Relaxed structures from a DFT study of the bcc W(110) / 1 atomic plane of rock-salt TiN(001) / bcc W(110) junction

They can include metastable forms and reference structures, such as a clean host or a free molecule. Learned potentials proposed many of the starting structures, and made any amorphous part.

The stack (N12Ti12W150), relaxed in r2SCAN under constraints:
174
Lattice="8.3103 0 0 3.8502 12.8571 0 0 0 36" pbc="T T F"
W 6.777 0.429 6.5
W 3.709 1.286 6.5
W 0.642 2.143 6.5
W 5.885 3 6.5
W 2.817 3.857 6.5
W 8.06 4.714 6.5
W 4.993 5.571 6.5
W 1.925 6.429 6.5
W 7.168 7.286 6.5
W 4.101 8.143 6.5
W 9.343 9 6.5
W 6.276 9.857 6.5
W 3.209 10.714 6.5
W 8.451 11.571 6.5
W 5.384 12.428 6.5
W 0 0 8.738
W 5.243 0.857 8.738
W 2.175 1.714 8.738
W 7.418 2.571 8.738
W 4.351 3.429 8.738
W 1.283 4.286 8.738
W 6.526 5.143 8.738
W 3.459 6 8.738
W 8.702 6.857 8.738
W 5.634 7.714 8.738
W 2.567 8.571 8.738
W 7.81 9.429 8.738
W 4.742 10.286 8.738
W 9.985 11.143 8.738
W 6.918 12 8.738
W 6.776 0.441 10.979
W 3.702 1.295 10.986
W 8.951 2.154 10.996
W 5.881 3.002 10.994
W 2.817 3.86 10.989
W 8.053 4.706 10.996
W 4.993 5.564 10.991
W 1.922 6.419 10.982
W 7.168 7.273 10.975
W 4.105 8.135 10.977
W 9.343 9 10.967
W 6.273 9.858 10.967
W 3.211 10.714 10.968
W 8.448 11.579 10.978
W 5.377 12.44 10.969
W 8.304 0.01 13.216
W 5.238 0.879 13.238
W 2.179 1.739 13.244
W 1.293 4.295 13.241
W 3.464 5.989 13.227
W 8.711 6.852 13.206
W 5.645 7.713 13.201
W 2.566 8.562 13.194
W 7.793 9.395 13.181
W 4.74 10.306 13.189
W 9.987 11.154 13.165
W 6.892 12.007 13.183
W 7.406 2.573 13.258
W 4.359 3.434 13.257
W 6.536 5.141 13.25
W 8.394 11.453 15.297
W 4.137 8.29 15.366
W 9.386 9.08 15.355
W 6.269 9.866 15.438
W 11.5 10.746 15.434
W 6.676 0.347 15.467
W 3.731 1.202 15.462
W 8.855 2.055 15.496
W 2.82 3.813 15.544
W 8.201 4.726 15.463
W 4.922 5.679 15.471
W 1.976 6.496 15.54
W 7.217 7.277 15.481
W 5.351 12.438 15.454
W 5.904 3.134 15.59
N 8.829 12.817 16.748
N 7.201 1.772 16.844
N 1.143 3.583 16.811
N 3.623 6.783 16.794
N 8.947 7.684 16.822
N 4.149 2.733 16.856
Ti 5.296 7.451 17.745
Ti 7.744 9.192 17.703
Ti 4.659 10.236 17.723
Ti 7.025 12.123 17.691
Ti 2.475 8.217 17.769
Ti 9.975 11.268 17.77
Ti 0.103 0.327 17.863
Ti 7.967 6.266 17.873
Ti 5.372 1.463 18.011
Ti 2.407 2.382 17.987
Ti 7.788 3.32 17.966
Ti 4.851 4.353 17.97
N 6.685 4.927 18.859
N 5.966 9.003 18.876
N 11.226 9.9 18.871
N 8.217 10.828 18.86
N 5.193 11.74 18.888
N 3.543 0.742 18.97
W 2.981 4.497 20.243
W 5.223 6.073 20.234
W 7.227 7.88 20.204
W 4.2 8.627 20.16
W 9.503 9.58 20.156
W 6.479 10.503 20.18
W 3.493 11.382 20.206
W 1.838 0.315 20.259
W 7.023 1.035 20.259
W 0.865 2.762 20.299
W 6.124 3.524 20.329
W 8.22 5.289 20.32
W 10.31 6.971 20.274
W 8.638 12.304 20.265
W 3.957 2.075 20.427
W 4.954 10.915 22.44
W 0.216 0.624 22.505
W 5.477 1.485 22.536
W 2.381 2.364 22.545
W 7.635 3.198 22.531
W 4.568 4.102 22.534
W 1.502 4.911 22.535
W 6.728 5.78 22.52
W 3.652 6.648 22.476
W 8.901 7.486 22.47
W 5.834 8.35 22.455
W 2.767 9.207 22.456
W 8.013 10.056 22.452
W 10.19 11.75 22.457
W 7.134 12.637 22.5
W 1.743 0.199 24.731
W 6.991 1.056 24.74
W 3.924 1.922 24.744
W 6.094 3.641 24.746
W 3.026 4.506 24.742
W 8.27 5.363 24.736
W 5.198 6.229 24.734
W 2.133 7.08 24.723
W 7.376 7.933 24.723
W 4.304 8.791 24.715
W 9.549 9.634 24.72
W 6.484 10.491 24.717
W 3.416 11.346 24.722
W 8.665 12.199 24.73
W 0.851 2.778 24.76
W 0.208 0.64 26.975
W 5.451 1.497 26.975
W 2.383 2.354 26.975
W 7.626 3.211 26.975
W 4.559 4.068 26.975
W 1.491 4.925 26.975
W 6.734 5.782 26.975
W 3.667 6.64 26.975
W 8.91 7.497 26.975
W 5.842 8.354 26.975
W 2.775 9.211 26.975
W 8.018 10.068 26.975
W 4.95 10.925 26.975
W 10.193 11.782 26.975
W 7.126 12.64 26.975
W 1.742 0.211 29.213
W 6.985 1.068 29.213
W 3.917 1.925 29.213
W 0.85 2.782 29.213
W 6.093 3.64 29.213
W 3.025 4.497 29.213
W 8.268 5.354 29.213
W 5.201 6.211 29.213
W 2.133 7.068 29.213
W 7.376 7.925 29.213
W 4.309 8.782 29.213
W 9.551 9.64 29.213
W 6.484 10.497 29.213
W 3.417 11.354 29.213
W 8.659 12.211 29.213

The stack (N12Ti12W149), relaxed in r2SCAN under constraints:
173
Lattice="8.3103 0 0 3.8502 12.8571 0 0 0 36" pbc="T T F"
W 6.777 0.429 6.5
W 3.709 1.286 6.5
W 0.642 2.143 6.5
W 5.885 3 6.5
W 2.817 3.857 6.5
W 8.06 4.714 6.5
W 4.993 5.571 6.5
W 1.925 6.429 6.5
W 7.168 7.286 6.5
W 4.101 8.143 6.5
W 9.343 9 6.5
W 6.276 9.857 6.5
W 3.209 10.714 6.5
W 8.451 11.571 6.5
W 5.384 12.428 6.5
W 0 0 8.738
W 5.243 0.857 8.738
W 2.175 1.714 8.738
W 7.418 2.571 8.738
W 4.351 3.429 8.738
W 1.283 4.286 8.738
W 6.526 5.143 8.738
W 3.459 6 8.738
W 8.702 6.857 8.738
W 5.634 7.714 8.738
W 2.567 8.571 8.738
W 7.81 9.429 8.738
W 4.742 10.286 8.738
W 9.985 11.143 8.738
W 6.918 12 8.738
W 6.776 0.433 10.974
W 3.702 1.291 10.975
W 8.939 2.152 10.977
W 5.876 3.01 10.985
W 2.808 3.862 10.978
W 8.056 4.72 10.982
W 4.99 5.57 10.989
W 1.929 6.427 10.989
W 7.171 7.278 10.984
W 4.111 8.137 10.98
W 9.353 8.994 10.983
W 6.286 9.848 10.977
W 3.215 10.709 10.976
W 8.454 11.568 10.974
W 5.384 12.429 10.985
W 8.307 0.007 13.179
W 5.238 0.853 13.197
W 2.156 1.735 13.211
W 7.398 2.596 13.231
W 4.325 3.43 13.224
W 9.58 4.294 13.235
W 6.523 5.151 13.24
W 3.457 5.999 13.226
W 8.714 6.853 13.222
W 5.639 7.705 13.227
W 2.596 8.568 13.225
W 7.826 9.416 13.222
W 4.758 10.265 13.225
W 9.994 11.148 13.201
W 6.918 11.985 13.178
W 3.626 1.167 15.334
W 8.857 2.07 15.394
W 4.983 5.539 15.426
W 10.215 6.451 15.44
W 6.364 9.924 15.418
W 3.296 10.84 15.377
W 5.385 12.433 15.436
W 6.739 0.443 15.45
W 5.715 2.922 15.477
W 2.706 3.933 15.546
W 7.316 7.327 15.497
W 9.53 9.102 15.464
W 8.468 11.567 15.459
W 7.927 4.691 15.581
W 4.254 8.056 15.557
N 3.985 2.545 16.764
N 9.269 3.529 16.831
N 8.983 7.566 16.816
N 2.925 9.449 16.807
N 6.198 4.481 16.851
N 5.948 8.362 16.859
Ti 3.859 12.825 17.741
Ti 5.15 0.898 17.763
Ti 2.192 2.113 17.83
Ti 6.186 6.443 17.83
Ti 7.727 8.977 17.798
Ti 4.744 9.801 17.805
Ti 9.859 10.957 17.781
Ti 6.884 11.846 17.806
Ti 7.485 3.09 17.925
Ti 9.725 5.146 17.942
Ti 4.608 3.93 18.014
Ti 10.571 8.052 17.968
N 3.329 0.661 18.826
N 10.469 12.481 18.828
N 8.716 1.535 18.862
N 8.128 10.695 18.919
N 5.084 11.546 18.861
N 5.695 2.373 18.981
W 1.715 0.224 20.186
W 6.979 1.088 20.172
W 2.919 4.449 20.23
W 8.128 5.351 20.226
W 4.976 6.161 20.237
W 7.156 7.796 20.249
W 9.311 9.562 20.192
W 6.386 10.361 20.163
W 11.604 11.203 20.173
W 3.954 1.947 20.256
W 4.09 8.648 20.271
W 9.105 2.877 20.353
W 6.052 3.754 20.426
W 10.256 6.982 20.351
W 8.424 0.6 22.444
W 4.862 10.906 22.447
W 10.089 11.757 22.414
W 7.041 12.602 22.413
W 5.371 1.46 22.467
W 2.299 2.313 22.489
W 7.538 3.196 22.523
W 4.445 4.053 22.523
W 9.703 4.901 22.53
W 6.638 5.787 22.528
W 3.555 6.61 22.518
W 8.787 7.483 22.511
W 5.714 8.336 22.48
W 10.969 9.2 22.481
W 7.914 10.056 22.466
W 1.652 0.184 24.692
W 6.896 1.042 24.709
W 3.829 1.895 24.716
W 9.073 2.753 24.726
W 5.992 3.618 24.732
W 2.921 4.475 24.737
W 8.165 5.336 24.731
W 5.095 6.199 24.726
W 10.337 7.058 24.729
W 7.272 7.923 24.722
W 4.203 8.775 24.708
W 9.452 9.632 24.713
W 6.381 10.483 24.706
W 11.624 11.341 24.686
W 8.565 12.193 24.705
W 8.418 0.622 26.957
W 5.351 1.479 26.957
W 2.283 2.336 26.957
W 7.526 3.194 26.957
W 4.459 4.051 26.957
W 9.702 4.908 26.957
W 6.634 5.765 26.957
W 3.567 6.622 26.957
W 8.81 7.479 26.957
W 5.742 8.336 26.957
W 10.985 9.194 26.957
W 7.918 10.051 26.957
W 4.85 10.908 26.957
W 10.093 11.765 26.957
W 7.026 12.622 26.957
W 1.642 0.194 29.196
W 6.885 1.051 29.196
W 3.817 1.908 29.196
W 9.06 2.765 29.196
W 5.993 3.622 29.196
W 2.925 4.479 29.196
W 8.168 5.336 29.196
W 5.101 6.194 29.196
W 10.343 7.051 29.196
W 7.276 7.908 29.196
W 4.209 8.765 29.196
W 9.451 9.622 29.196
W 6.384 10.479 29.196
W 11.627 11.336 29.196
W 8.559 12.194 29.196

One of the parted halves (N12Ti12W75), relaxed in r2SCAN with the first 30 atoms held:
99
Lattice="8.3103 0 0 3.8502 12.8571 0 0 0 36" pbc="T T F"
W 6.777 0.429 6.5
W 3.709 1.286 6.5
W 0.642 2.143 6.5
W 5.885 3 6.5
W 2.817 3.857 6.5
W 8.06 4.714 6.5
W 4.993 5.571 6.5
W 1.925 6.429 6.5
W 7.168 7.286 6.5
W 4.101 8.143 6.5
W 9.343 9 6.5
W 6.276 9.857 6.5
W 3.209 10.714 6.5
W 8.451 11.571 6.5
W 5.384 12.428 6.5
W 0 0 8.738
W 5.243 0.857 8.738
W 2.175 1.714 8.738
W 7.418 2.571 8.738
W 4.351 3.429 8.738
W 1.283 4.286 8.738
W 6.526 5.143 8.738
W 3.459 6 8.738
W 8.702 6.857 8.738
W 5.634 7.714 8.738
W 2.567 8.571 8.738
W 7.81 9.429 8.738
W 4.742 10.286 8.738
W 9.985 11.143 8.738
W 6.918 12 8.738
W 6.791 0.422 10.989
W 3.713 1.282 10.988
W 8.948 2.134 10.983
W 5.88 2.991 10.98
W 2.812 3.854 10.976
W 8.047 4.71 10.965
W 4.991 5.577 10.976
W 10.232 6.43 10.973
W 7.164 7.289 10.974
W 4.104 8.152 10.983
W 9.347 9.007 10.974
W 6.281 9.862 10.988
W 3.219 10.718 10.987
W 8.463 11.573 10.985
W 5.394 12.42 10.993
W 5.261 0.853 13.213
W 2.166 1.711 13.21
W 7.428 2.578 13.208
W 4.348 3.456 13.198
W 9.581 4.27 13.192
W 6.497 5.128 13.204
W 3.454 5.992 13.193
W 8.66 6.843 13.17
W 5.628 7.721 13.22
W 10.87 8.581 13.189
W 7.813 9.438 13.209
W 4.74 10.289 13.268
W 9.998 11.131 13.27
W 6.938 11.985 13.254
W 3.868 12.84 13.257
W 3.768 1.384 15.33
W 10.147 6.383 15.342
W 6.86 0.508 15.39
W 2.759 3.816 15.407
W 7.974 4.697 15.437
W 7.038 7.2 15.399
W 3.972 8.131 15.365
W 9.265 8.918 15.391
W 0.66 2.159 15.541
W 5.846 3.024 15.469
W 5.535 12.466 15.47
W 4.833 5.6 15.551
W 6.4 9.773 15.558
W 8.593 11.607 15.559
W 3.371 10.658 15.654
N 3.429 0.01 16.845
N 8.064 10.069 16.914
N 5.063 10.929 16.91
N 10.297 11.969 16.938
N 3.116 5.283 17.001
N 3.172 9.072 17.307
Ti 9.558 4.733 17.588
Ti 2.37 7.257 17.655
Ti 5.132 8.787 17.654
Ti 9.911 10.225 17.711
Ti 5.295 0.915 17.834
Ti 4.529 3.786 17.824
Ti 8.183 0.065 17.856
Ti 2.401 1.543 17.854
Ti 7.308 2.907 17.857
Ti 7.978 8.22 17.853
Ti 6.862 5.858 17.993
Ti 6.476 11.603 18.052
N 8.887 6.456 18.276
N 4.005 2.135 18.631
N 6.286 7.664 18.591
N 6.972 1.222 18.698
N 6.174 4.245 18.676
N 1.594 0.061 18.835

One of the parted halves (N12Ti12W75, net moment 1 μB), relaxed in r2SCAN with the first 30 atoms held:
99
Lattice="8.3103 0 0 3.8502 12.8571 0 0 0 36" pbc="T T F"
W 6.777 0.429 6.5
W 3.709 1.286 6.5
W 0.642 2.143 6.5
W 5.885 3 6.5
W 2.817 3.857 6.5
W 8.06 4.714 6.5
W 4.993 5.571 6.5
W 1.925 6.429 6.5
W 7.168 7.286 6.5
W 4.101 8.143 6.5
W 9.343 9 6.5
W 6.276 9.857 6.5
W 3.209 10.714 6.5
W 8.451 11.571 6.5
W 5.384 12.428 6.5
W 0 0 8.738
W 5.243 0.857 8.738
W 2.175 1.714 8.738
W 7.418 2.571 8.738
W 4.351 3.429 8.738
W 1.283 4.286 8.738
W 6.526 5.143 8.738
W 3.459 6 8.738
W 8.702 6.857 8.738
W 5.634 7.714 8.738
W 2.567 8.571 8.738
W 7.81 9.429 8.738
W 4.742 10.286 8.738
W 9.985 11.143 8.738
W 6.918 12 8.738
W 6.791 0.422 10.988
W 3.713 1.282 10.986
W 8.948 2.135 10.982
W 5.881 2.991 10.98
W 2.812 3.854 10.976
W 8.048 4.711 10.965
W 4.991 5.578 10.975
W 10.232 6.43 10.974
W 7.165 7.289 10.976
W 4.103 8.151 10.984
W 9.346 9.006 10.974
W 6.28 9.861 10.988
W 3.218 10.717 10.988
W 8.463 11.572 10.985
W 5.395 12.42 10.991
W 5.261 0.853 13.211
W 2.168 1.711 13.207
W 7.428 2.579 13.207
W 4.348 3.455 13.197
W 9.582 4.268 13.194
W 6.497 5.128 13.204
W 3.455 5.992 13.195
W 8.659 6.843 13.173
W 5.627 7.72 13.222
W 10.871 8.579 13.194
W 7.812 9.437 13.213
W 4.74 10.289 13.265
W 9.996 11.129 13.267
W 6.938 11.984 13.251
W 3.867 12.84 13.256
W 3.772 1.381 15.328
W 10.155 6.376 15.341
W 6.856 0.508 15.385
W 2.757 3.813 15.41
W 7.974 4.698 15.438
W 7.035 7.201 15.409
W 3.975 8.128 15.37
W 9.255 8.912 15.399
W 0.661 2.159 15.54
W 5.849 3.022 15.472
W 4.835 5.595 15.546
W 5.536 12.471 15.462
W 6.39 9.772 15.558
W 3.362 10.656 15.646
W 8.588 11.606 15.559
N 3.43 0.003 16.846
N 8.064 10.069 16.908
N 5.044 10.951 16.888
N 10.291 11.969 16.929
N 3.117 5.286 17.001
N 3.187 9.061 17.308
Ti 9.55 4.728 17.604
Ti 2.367 7.249 17.651
Ti 5.144 8.82 17.694
Ti 9.923 10.214 17.703
Ti 5.293 0.916 17.831
Ti 2.405 1.528 17.843
Ti 4.527 3.783 17.821
Ti 8.18 0.063 17.853
Ti 7.311 2.911 17.867
Ti 7.972 8.243 17.894
Ti 6.868 5.845 17.983
Ti 6.449 11.578 18.053
N 8.891 6.466 18.276
N 3.999 2.131 18.628
N 6.281 7.633 18.576
N 6.968 1.219 18.698
N 6.162 4.246 18.68
N 1.583 0.055 18.829

One of the parted halves (W75), relaxed in r2SCAN with the first 30 atoms held:
75
Lattice="8.3103 0 0 3.8502 12.8571 0 0 0 36" pbc="T T F"
W 5.093 0.259 26.974
W 2.026 1.116 26.974
W 7.268 1.973 26.974
W 4.201 2.83 26.974
W 1.134 3.687 26.974
W 6.376 4.544 26.974
W 3.309 5.401 26.974
W 8.552 6.259 26.974
W 5.484 7.116 26.974
W 2.417 7.973 26.974
W 7.66 8.83 26.974
W 4.592 9.687 26.974
W 9.835 10.544 26.974
W 6.768 11.401 26.974
W 3.7 12.259 26.974
W 3.559 0.687 29.212
W 0.492 1.544 29.212
W 5.735 2.401 29.212
W 2.667 3.259 29.212
W 7.91 4.116 29.212
W 4.843 4.973 29.212
W 1.775 5.83 29.212
W 7.018 6.687 29.212
W 3.951 7.544 29.212
W 9.194 8.401 29.212
W 6.126 9.259 29.212
W 3.059 10.116 29.212
W 8.301 10.973 29.212
W 5.234 11.83 29.212
W 10.477 12.687 29.212
W 3.559 0.688 20.328
W 0.492 1.545 20.328
W 5.735 2.402 20.328
W 2.667 3.259 20.328
W 7.91 4.116 20.327
W 4.843 4.973 20.328
W 1.774 5.831 20.328
W 7.018 6.688 20.328
W 3.95 7.544 20.328
W 9.192 8.402 20.328
W 6.125 9.259 20.328
W 3.058 10.116 20.328
W 8.3 10.973 20.328
W 5.234 11.83 20.328
W 10.476 12.687 20.328
W 5.093 0.259 22.488
W 2.025 1.116 22.488
W 7.268 1.973 22.488
W 4.201 2.83 22.488
W 1.133 3.687 22.488
W 6.376 4.544 22.488
W 3.309 5.402 22.487
W 8.551 6.259 22.487
W 5.484 7.116 22.487
W 2.417 7.973 22.487
W 7.659 8.83 22.488
W 4.592 9.687 22.487
W 9.835 10.544 22.488
W 6.767 11.402 22.488
W 3.7 12.259 22.487
W 3.559 0.687 24.732
W 0.492 1.545 24.732
W 5.734 2.402 24.732
W 2.667 3.259 24.732
W 7.91 4.116 24.732
W 4.842 4.973 24.732
W 1.775 5.83 24.732
W 7.018 6.687 24.732
W 3.95 7.544 24.732
W 9.193 8.401 24.732
W 6.126 9.259 24.732
W 3.058 10.116 24.732
W 8.301 10.973 24.732
W 5.234 11.83 24.732
W 10.477 12.687 24.732
